Relaxed structures from a DFT study of the gas-phase ligand exchange MoOF4 + SiH3N(CH3)2 → MoO(N(CH3)2)F3 + SiH3F

They can include metastable forms and fragments. Learned potentials proposed many of the starting structures.

The products' complex (2 C, 4 F, 9 H, 1 Mo, 1 N, 1 O and 1 Si atoms, singlet), relaxed in ωB97X-D3(BJ):
19
pbc="F F F"
Mo 0.336 1.141 -0.637
F 0.327 1.921 1.066
F -0.448 0.066 -1.966
F -1.659 -0.04 0.485
F -1.229 2.201 -0.84
O 1.503 1.88 -1.521
C 0.915 -1.044 1.292
H 0.285 -0.411 1.928
H 0.358 -1.96 1.033
H 1.821 -1.326 1.854
N 1.303 -0.321 0.091
C 2.403 -0.942 -0.64
H 2.065 -1.899 -1.074
H 2.745 -0.293 -1.455
H 3.243 -1.14 0.046
Si -3.178 0.47 0.134
H -3.405 1.759 0.811
H -4.041 -0.584 0.722
H -3.343 0.521 -1.328

The reactants' complex (2 C, 4 F, 9 H, 1 Mo, 1 N, 1 O and 1 Si atoms, singlet), relaxed in ωB97X-D3(BJ):
19
pbc="F F F"
Mo -0.279 1.754 -1.084
F -2.043 1.259 -0.818
F 1.577 1.704 -1.008
F -0.243 2.452 0.629
F -0.172 0.54 -2.475
O -0.505 3.136 -1.94
C -0.659 -1.457 -0.53
H -0.13 -1.634 -1.475
H -0.642 -2.382 0.073
H -1.704 -1.204 -0.759
N -0.025 -0.34 0.209
C -0.693 -0.195 1.524
H -0.191 0.576 2.121
H -0.674 -1.15 2.078
H -1.74 0.106 1.377
Si 1.704 -0.697 0.456
H 1.767 -1.967 1.232
H 2.344 -0.894 -0.86
H 2.308 0.393 1.249
